Relaxed structures: Fm-3m NdTe(100) on Cmcm FeAl6(001)

7 cells of NdTe(100) on 6 of FeAl6(001), with [01-3] along [1-10]; the film is strained by +3.2% and −2.7% in the plane and +0.2% along its normal. The learned potential PET-MAD placed the film on the substrate, for up to three pairs of terminations. DFT then relaxed up to 6 Å on each side of the interface, with the rest of the substrate held and the rest of the film rigid, and the same atoms of each slab alone.

The interface (108 Al, 18 Fe, 28 Nd and 28 Te atoms), relaxed in r2SCAN+rVV10:
182
Lattice="9.7531 0 0 2.0696 14.4825 0 0 0 38.4" pbc="T T F"
Al 4.303 3.994 6.768
Al 9.179 3.994 6.768
Al 4.993 8.821 6.768
Al 9.869 8.821 6.768
Al 5.683 13.649 6.768
Al 10.559 13.649 6.768
Al 0.988 0.421 6.87
Al 5.864 0.421 6.87
Al 1.678 5.248 6.87
Al 6.554 5.248 6.87
Al 2.368 10.076 6.87
Al 7.244 10.076 6.87
Al 3.262 1.711 7.489
Al 8.139 1.711 7.489
Al 3.952 6.539 7.489
Al 8.829 6.539 7.489
Al 4.642 11.366 7.489
Al 9.519 11.366 7.489
Al 0.786 2.494 8.795
Al 5.662 2.494 8.795
Al 1.476 7.321 8.795
Al 6.352 7.321 8.795
Al 2.166 12.149 8.795
Al 7.042 12.149 8.795
Fe 4.623 0.156 9.012
Fe 9.5 0.156 9.012
Fe 5.313 4.984 9.012
Fe 10.19 4.984 9.012
Fe 6.003 9.811 9.012
Fe 10.88 9.811 9.012
Al 2.836 4.25 9.128
Al 7.712 4.25 9.128
Al 3.525 9.077 9.128
Al 8.402 9.077 9.128
Al 4.215 13.905 9.128
Al 9.092 13.905 9.128
Al 3.303 1.7 10.199
Al 8.179 1.7 10.199
Al 3.993 6.528 10.199
Al 8.869 6.528 10.199
Al 4.683 11.355 10.199
Al 9.559 11.355 10.199
Al 0.875 0.909 11.141
Al 5.752 0.909 11.141
Al 4.611 3.935 11.133
Al 9.487 3.935 11.133
Al 1.565 5.737 11.141
Al 6.442 5.737 11.141
Al 5.3 8.762 11.133
Al 10.177 8.762 11.133
Al 2.255 10.564 11.141
Al 7.131 10.564 11.141
Al 5.99 13.59 11.133
Al 10.867 13.59 11.133
Al 2.167 3.125 11.99
Al 7.043 3.125 11.99
Al 2.857 7.952 11.99
Al 7.733 7.952 11.99
Al 3.546 12.78 11.99
Al 8.423 12.78 11.99
Al 2.644 0.528 13.303
Al 7.52 0.528 13.303
Al 4.669 2.285 13.303
Al 9.546 2.285 13.303
Fe 0.85 4.643 13.303
Fe 5.726 4.643 13.303
Al 3.334 5.356 13.303
Al 8.21 5.356 13.303
Al 5.359 7.113 13.303
Al 10.236 7.113 13.303
Fe 1.54 9.471 13.303
Fe 6.416 9.471 13.303
Al 4.024 10.183 13.303
Al 8.9 10.183 13.303
Al 6.049 11.94 13.303
Al 10.926 11.94 13.303
Fe 2.229 14.298 13.303
Fe 7.106 14.298 13.303
Al 7.054 3.124 14.617
Al 2.174 3.152 14.619
Al 2.899 7.921 14.592
Al 7.748 7.977 14.611
Al 3.509 12.797 14.641
Al 8.402 12.789 14.614
Al 0.935 0.885 15.496
Al 5.846 0.865 15.542
Al 4.612 3.991 15.496
Al 9.481 3.987 15.455
Al 1.65 5.723 15.502
Al 6.52 5.723 15.472
Al 10.209 8.744 15.51
Al 5.29 8.81 15.504
Al 2.386 10.454 15.473
Al 7.202 10.542 15.53
Al 5.956 13.646 15.493
Al 10.766 13.715 15.504
Al 9.672 11.306 16.183
Al 3.398 1.732 16.275
Al 8.944 6.54 16.308
Al 4.752 11.36 16.306
Al 8.212 1.737 16.392
Al 4.063 6.536 16.381
Al 7.835 4.277 17.543
Fe 10.275 5.021 17.52
Fe 10.963 9.865 17.545
Al 2.141 12.241 17.541
Fe 4.626 0.221 17.615
Fe 5.448 5.027 17.581
Al 8.482 9.055 17.637
Fe 6.04 9.881 17.619
Fe 9.563 0.242 17.651
Al 0.796 2.583 17.689
Al 2.913 4.297 17.684
Al 3.623 8.999 17.703
Al 4.259 13.927 17.671
Al 6.435 7.361 17.768
Al 5.72 2.555 17.94
Al 1.53 7.362 17.935
Al 6.901 12.282 17.865
Al 9.137 13.953 17.896
Al 3.127 1.711 18.82
Al 9.424 11.305 18.771
Al 8.956 6.496 18.921
Al 4.341 11.31 18.855
Al 8.194 1.794 19.036
Al 4.131 6.411 18.994
Nd 6.788 4.612 20.412
Nd 11.347 13.093 20.477
Nd 5.274 0.456 20.555
Nd 1.145 2.68 20.929
Nd 9.066 8.868 20.916
Te 6.133 7.789 21.746
Te 2.261 9.916 21.748
Nd 5.321 10.944 21.675
Te 8.308 12.004 21.724
Te 4.095 3.64 21.779
Te 9.831 5.68 21.779
Nd 3.052 6.787 21.798
Te 4.38 14.115 21.753
Te 8.07 1.491 21.858
Te 1.233 2.645 24.845
Te 9.091 8.848 24.839
Te 5.139 0.564 24.887
Nd 4.168 3.656 24.901
Te 7.091 4.688 24.901
Nd 10.003 5.742 24.923
Nd 6.159 7.786 24.88
Nd 2.275 9.899 24.889
Te 5.229 10.914 24.909
Nd 8.18 11.957 24.902
Te 11.104 12.991 24.893
Nd 4.276 14.033 24.887
Nd 8.064 1.599 24.967
Te 3.208 6.772 24.966
Te 8.065 1.593 28.013
Te 4.181 3.662 28.013
Te 10.05 5.73 28.013
Te 6.166 7.799 28.013
Te 2.281 9.868 28.013
Te 8.15 11.937 28.013
Te 4.266 14.006 28.013
Nd 5.129 0.558 28.188
Nd 1.245 2.627 28.188
Nd 7.114 4.696 28.188
Nd 3.229 6.765 28.188
Nd 9.098 8.834 28.188
Nd 5.214 10.903 28.188
Nd 11.083 12.972 28.188
Nd 8.062 1.591 31.1
Nd 4.178 3.66 31.1
Nd 10.047 5.729 31.1
Nd 6.163 7.798 31.1
Nd 2.279 9.866 31.1
Nd 8.147 11.935 31.1
Nd 4.263 14.004 31.1
Te 5.129 0.555 31.553
Te 1.244 2.624 31.553
Te 7.113 4.693 31.553
Te 3.229 6.762 31.553
Te 9.098 8.831 31.553
Te 5.214 10.9 31.553
Te 11.082 12.969 31.553

The strained slab of Fm-3m NdTe(100) alone (28 Nd and 28 Te atoms), relaxed in r2SCAN+rVV10:
56
Lattice="9.7531 0 0 2.0696 14.4825 0 0 0 24" pbc="T T F"
Te 1.12 0.475 7
Te 6.989 2.544 7
Te 3.105 4.613 7
Te 8.974 6.681 7
Te 5.09 8.75 7
Te 10.958 10.819 7
Te 7.074 12.888 7
Nd 4.055 1.509 7.529
Nd 9.924 3.578 7.529
Nd 6.039 5.647 7.529
Nd 2.155 7.716 7.529
Nd 8.024 9.785 7.529
Nd 4.14 11.854 7.529
Nd 10.009 13.923 7.529
Nd 1.122 0.476 10.235
Nd 6.991 2.545 10.235
Nd 3.107 4.614 10.235
Nd 8.976 6.683 10.235
Nd 5.091 8.752 10.235
Nd 10.96 10.821 10.235
Nd 7.076 12.89 10.235
Te 4.056 1.51 10.576
Te 9.925 3.579 10.576
Te 6.041 5.648 10.576
Te 2.157 7.717 10.576
Te 8.026 9.786 10.576
Te 4.141 11.855 10.576
Te 10.01 13.924 10.576
Te 1.125 0.478 13.542
Te 6.994 2.547 13.542
Te 3.109 4.616 13.542
Te 8.978 6.685 13.542
Te 5.094 8.754 13.542
Te 10.963 10.823 13.542
Te 7.079 12.892 13.542
Nd 4.057 1.513 13.716
Nd 9.926 3.582 13.716
Nd 6.042 5.651 13.716
Nd 2.158 7.72 13.716
Nd 8.026 9.789 13.716
Nd 4.142 11.857 13.716
Nd 10.011 13.926 13.716
Nd 1.122 0.476 16.629
Nd 6.991 2.545 16.629
Nd 3.106 4.614 16.629
Nd 8.975 6.683 16.629
Nd 5.091 8.752 16.629
Nd 10.96 10.821 16.629
Nd 7.075 12.89 16.629
Te 4.057 1.51 17.082
Te 9.926 3.579 17.082
Te 6.041 5.648 17.082
Te 2.157 7.717 17.082
Te 8.026 9.786 17.082
Te 4.142 11.855 17.082
Te 10.011 13.924 17.082

The interface (108 Al, 18 Fe, 28 Nd and 28 Te atoms), relaxed in r2SCAN+rVV10:
182
Lattice="9.7531 0 0 2.0696 14.4825 0 0 0 38.4" pbc="T T F"
Al 0.75 2.541 7.001
Al 5.627 2.541 7.001
Al 2.941 4.451 7
Al 7.817 4.451 7
Al 1.44 7.368 7.001
Al 6.317 7.368 7.001
Al 3.631 9.278 7
Al 8.507 9.278 7
Al 2.13 12.196 7.001
Al 7.006 12.196 7.001
Al 4.321 14.106 7
Al 9.197 14.106 7
Fe 4.741 0.156 7.255
Fe 9.617 0.156 7.255
Fe 5.431 4.984 7.255
Fe 10.307 4.984 7.255
Fe 6.121 9.811 7.255
Fe 10.997 9.811 7.255
Al 3.327 1.79 8.11
Al 8.204 1.79 8.11
Al 4.017 6.618 8.11
Al 8.893 6.618 8.11
Al 4.707 11.445 8.11
Al 9.583 11.445 8.11
Al 0.926 0.887 9.245
Al 5.803 0.887 9.245
Al 4.556 4.034 9.246
Al 9.433 4.034 9.246
Al 1.616 5.714 9.245
Al 6.492 5.714 9.245
Al 5.246 8.862 9.246
Al 10.122 8.862 9.246
Al 2.306 10.542 9.245
Al 7.182 10.542 9.245
Al 5.936 13.69 9.246
Al 10.812 13.69 9.246
Al 2.156 3.136 10.02
Al 7.033 3.136 10.02
Al 2.846 7.963 10.02
Al 7.723 7.963 10.02
Al 3.536 12.791 10.02
Al 8.412 12.791 10.02
Al 2.633 0.539 11.381
Al 7.51 0.539 11.381
Al 4.661 2.293 11.381
Al 9.538 2.293 11.381
Fe 0.848 4.644 11.415
Fe 5.724 4.644 11.415
Al 3.323 5.366 11.381
Al 8.199 5.366 11.381
Al 5.351 7.121 11.381
Al 10.227 7.121 11.381
Fe 1.538 9.472 11.415
Fe 6.414 9.472 11.415
Al 4.013 10.194 11.381
Al 8.889 10.194 11.381
Al 6.041 11.948 11.381
Al 10.917 11.948 11.381
Fe 2.228 14.299 11.415
Fe 7.104 14.299 11.415
Al 2.167 3.125 12.685
Al 7.043 3.125 12.685
Al 2.857 7.952 12.685
Al 7.733 7.952 12.685
Al 3.546 12.78 12.685
Al 8.423 12.78 12.685
Al 6.479 5.719 13.546
Al 10.148 8.836 13.528
Al 2.305 10.543 13.544
Al 5.903 0.799 13.563
Al 0.865 0.933 13.596
Al 9.514 3.888 13.57
Al 4.544 4.013 13.551
Al 1.655 5.679 13.551
Al 5.3 8.763 13.577
Al 7.229 10.531 13.579
Al 5.993 13.61 13.561
Al 10.773 13.7 13.614
Al 8.965 6.536 14.349
Al 4.797 11.31 14.307
Al 3.344 1.694 14.372
Al 4.029 6.535 14.462
Al 9.577 11.452 14.532
Al 8.177 1.748 14.723
Al 5.654 2.533 15.509
Al 7.794 4.39 15.508
Al 3.532 9.114 15.607
Al 8.49 9.118 15.581
Al 4.278 13.958 15.585
Fe 4.678 0.238 15.696
Al 2.859 4.301 15.712
Fe 10.236 5.055 15.689
Al 1.512 7.369 15.719
Al 6.366 7.371 15.731
Fe 10.901 9.842 15.698
Al 2.183 12.201 15.703
Fe 5.361 5.008 15.841
Fe 6.084 9.84 15.82
Fe 9.556 0.178 15.873
Al 0.792 2.546 15.947
Al 7.15 12.22 15.867
Al 9.183 13.995 16.009
Al 4.599 11.486 16.819
Al 3.377 1.835 16.995
Al 8.838 6.582 17.003
Al 3.914 6.572 17.072
Al 9.534 11.201 17.211
Al 6.651 3.552 17.65
Al 8.545 1.496 17.834
Al 1.285 0.502 17.881
Al 5.78 1.028 17.941
Al 9.182 4.137 17.868
Al 10.135 8.741 17.914
Al 4.832 8.932 17.895
Al 2.39 10.453 17.881
Al 5.886 13.723 17.869
Al 1.503 5.704 18.017
Al 7.384 8.659 18.026
Al 6.324 6.095 18.13
Al 11.094 13.351 18.109
Al 4.196 4.11 18.24
Al 6.609 11.119 18.477
Al 1.679 2.96 18.714
Al 8.509 13.044 18.652
Al 2.658 7.884 19.013
Al 3.814 12.507 19.034
Nd 8.833 6.885 20.15
Nd 10.473 11.277 20.436
Nd 6.544 2.885 20.56
Nd 0.597 0.773 20.865
Nd 2.776 5.022 20.915
Nd 4.856 9.184 20.954
Nd 6.64 13.163 21.001
Te 3.648 1.838 21.531
Te 5.824 6.055 21.526
Te 9.485 3.896 21.56
Te 7.81 10.039 21.64
Te 9.53 14.335 21.641
Te 1.75 8.153 21.675
Te 3.596 12.147 21.731
Te 0.786 0.841 24.647
Te 2.787 4.981 24.601
Te 4.779 9.121 24.636
Te 6.733 13.251 24.64
Nd 3.721 1.884 24.679
Te 6.657 2.91 24.675
Nd 9.59 3.95 24.702
Nd 5.739 6.006 24.685
Te 8.664 7.045 24.725
Nd 7.716 10.142 24.725
Te 10.637 11.186 24.712
Nd 9.67 14.288 24.731
Nd 1.848 8.078 24.764
Nd 3.807 12.23 24.82
Te 3.726 1.871 27.823
Te 9.595 3.94 27.823
Te 5.711 6.009 27.823
Te 1.827 8.078 27.823
Te 7.696 10.147 27.823
Te 3.811 12.216 27.823
Te 9.68 14.285 27.823
Nd 0.79 0.837 27.998
Nd 6.659 2.906 27.998
Nd 2.775 4.975 27.998
Nd 8.643 7.044 27.998
Nd 4.759 9.113 27.998
Nd 10.628 11.181 27.998
Nd 6.744 13.25 27.998
Nd 3.723 1.869 30.911
Nd 9.592 3.938 30.911
Nd 5.708 6.007 30.911
Nd 1.824 8.076 30.911
Nd 7.692 10.145 30.911
Nd 3.808 12.214 30.911
Nd 9.677 14.283 30.911
Te 0.789 0.834 31.364
Te 6.658 2.903 31.364
Te 2.774 4.972 31.364
Te 8.643 7.041 31.364
Te 4.759 9.11 31.364
Te 10.628 11.178 31.364
Te 6.743 13.248 31.364

The interface (108 Al, 18 Fe, 28 Nd and 28 Te atoms), relaxed in r2SCAN+rVV10:
182
Lattice="9.7531 0 0 2.0696 14.4825 0 0 0 38.4" pbc="T T F"
Al 3.418 1.676 6.592
Al 8.294 1.676 6.592
Al 4.108 6.504 6.592
Al 8.984 6.504 6.592
Al 4.798 11.331 6.592
Al 9.674 11.331 6.592
Al 0.915 2.514 7.767
Al 5.792 2.514 7.767
Al 2.944 4.271 7.775
Al 7.821 4.271 7.775
Al 1.605 7.342 7.767
Al 6.481 7.342 7.767
Al 3.634 9.099 7.775
Al 8.51 9.099 7.775
Al 2.295 12.169 7.767
Al 7.171 12.169 7.767
Al 4.324 13.926 7.775
Al 9.2 13.926 7.775
Fe 4.707 0.196 7.978
Fe 9.584 0.196 7.978
Fe 5.397 5.023 7.978
Fe 10.274 5.023 7.978
Fe 6.087 9.851 7.978
Fe 10.964 9.851 7.978
Al 3.4 1.702 9.211
Al 8.277 1.702 9.211
Al 4.09 6.529 9.211
Al 8.966 6.529 9.211
Al 4.78 11.357 9.211
Al 9.656 11.357 9.211
Al 0.969 0.858 10.024
Al 5.846 0.858 10.024
Al 4.581 3.987 10.025
Al 9.458 3.987 10.025
Al 1.659 5.686 10.024
Al 6.536 5.686 10.024
Al 5.271 8.814 10.025
Al 10.148 8.814 10.025
Al 2.349 10.513 10.024
Al 7.225 10.513 10.024
Al 5.961 13.642 10.025
Al 10.838 13.642 10.025
Al 2.154 3.139 10.871
Al 7.03 3.139 10.871
Al 2.844 7.967 10.871
Al 7.72 7.967 10.871
Al 3.534 12.794 10.871
Al 8.41 12.794 10.871
Al 2.644 0.528 12.188
Al 7.52 0.528 12.188
Al 4.669 2.285 12.188
Al 9.546 2.285 12.188
Fe 0.85 4.643 12.188
Fe 5.726 4.643 12.188
Al 3.334 5.356 12.188
Al 8.21 5.356 12.188
Al 5.359 7.113 12.188
Al 10.236 7.113 12.188
Fe 1.54 9.471 12.188
Fe 6.416 9.471 12.188
Al 4.024 10.183 12.188
Al 8.9 10.183 12.188
Al 6.049 11.94 12.188
Al 10.926 11.94 12.188
Fe 2.229 14.298 12.188
Fe 7.106 14.298 12.188
Al 2.167 3.125 13.501
Al 7.043 3.125 13.501
Al 2.857 7.952 13.501
Al 7.733 7.952 13.501
Al 3.546 12.78 13.501
Al 8.423 12.78 13.501
Al 2.329 10.495 14.313
Al 5.909 0.831 14.389
Al 0.941 0.887 14.381
Al 9.493 3.934 14.362
Al 4.548 4.023 14.379
Al 1.66 5.685 14.379
Al 6.459 5.745 14.362
Al 5.286 8.775 14.362
Al 10.135 8.813 14.368
Al 7.228 10.508 14.364
Al 5.984 13.648 14.361
Al 10.794 13.706 14.379
Al 3.413 1.716 15.243
Al 8.958 6.527 15.216
Al 4.798 11.361 15.202
Al 9.62 11.405 15.308
Al 3.979 6.585 15.434
Al 8.221 1.76 15.47
Al 7.74 4.343 16.361
Al 3.569 9.165 16.418
Al 2.308 12.155 16.355
Fe 4.728 0.188 16.528
Fe 9.649 0.167 16.531
Al 5.757 2.555 16.513
Fe 5.363 5.021 16.525
Fe 10.259 4.995 16.503
Al 8.462 9.122 16.492
Fe 6.059 9.807 16.494
Fe 10.935 9.853 16.496
Al 4.321 13.984 16.494
Al 0.847 2.517 16.641
Al 2.921 4.31 16.648
Al 1.521 7.377 16.634
Al 6.381 7.367 16.641
Al 7.159 12.208 16.58
Al 9.251 13.992 16.707
Al 4.745 11.452 17.825
Al 3.385 1.781 17.913
Al 8.907 6.645 17.877
Al 9.564 11.45 18.01
Al 4.062 6.466 18.219
Al 8.444 1.438 18.349
Al 9.183 4.03 18.569
Al 6.669 5.518 18.605
Al 2.403 10.348 18.611
Al 7.176 10.416 18.628
Al 11.419 13.242 18.623
Al 5.863 0.923 18.719
Al 1.552 5.518 18.749
Al 9.959 8.876 18.749
Al 5.901 13.711 18.722
Al 4.734 3.864 18.804
Al 5.032 8.913 18.764
Al 1.184 0.761 18.952
Nd 4.142 11.942 20.796
Nd 2.27 7.822 20.868
Nd 3.976 1.479 21.137
Nd 9.938 14.059 21.169
Nd 9.928 3.477 21.448
Nd 8.162 9.754 21.442
Nd 5.986 5.637 21.583
Te 3.052 4.615 21.947
Te 9.045 6.675 21.94
Te 6.932 2.558 21.965
Te 5.104 8.799 22
Te 11.052 10.948 21.985
Te 7.066 12.844 21.957
Te 1.106 0.39 22.055
Te 4.053 1.52 25.007
Te 9.922 3.579 25.012
Te 6.051 5.66 25.025
Te 2.171 7.724 25.037
Te 8.042 9.795 25.005
Te 10.013 13.933 25.011
Nd 6.985 2.549 25.092
Nd 3.108 4.624 25.083
Nd 8.992 6.691 25.067
Nd 5.101 8.768 25.114
Nd 10.985 10.823 25.088
Te 4.157 11.865 25.084
Nd 7.081 12.903 25.084
Nd 1.126 0.478 25.151
Te 1.128 0.484 28.19
Te 6.997 2.553 28.19
Te 3.113 4.622 28.19
Te 8.982 6.691 28.19
Te 5.097 8.76 28.19
Te 10.966 10.829 28.19
Te 7.082 12.898 28.19
Nd 4.061 1.519 28.365
Nd 9.93 3.588 28.365
Nd 6.045 5.657 28.365
Nd 2.161 7.726 28.365
Nd 8.03 9.795 28.365
Nd 4.146 11.864 28.365
Nd 10.015 13.933 28.365
Nd 1.125 0.483 31.277
Nd 6.994 2.552 31.277
Nd 3.11 4.62 31.277
Nd 8.979 6.689 31.277
Nd 5.095 8.758 31.277
Nd 10.963 10.827 31.277
Nd 7.079 12.896 31.277
Te 4.06 1.516 31.73
Te 9.929 3.585 31.73
Te 6.045 5.654 31.73
Te 2.161 7.723 31.73
Te 8.03 9.792 31.73
Te 4.145 11.861 31.73
Te 10.014 13.93 31.73
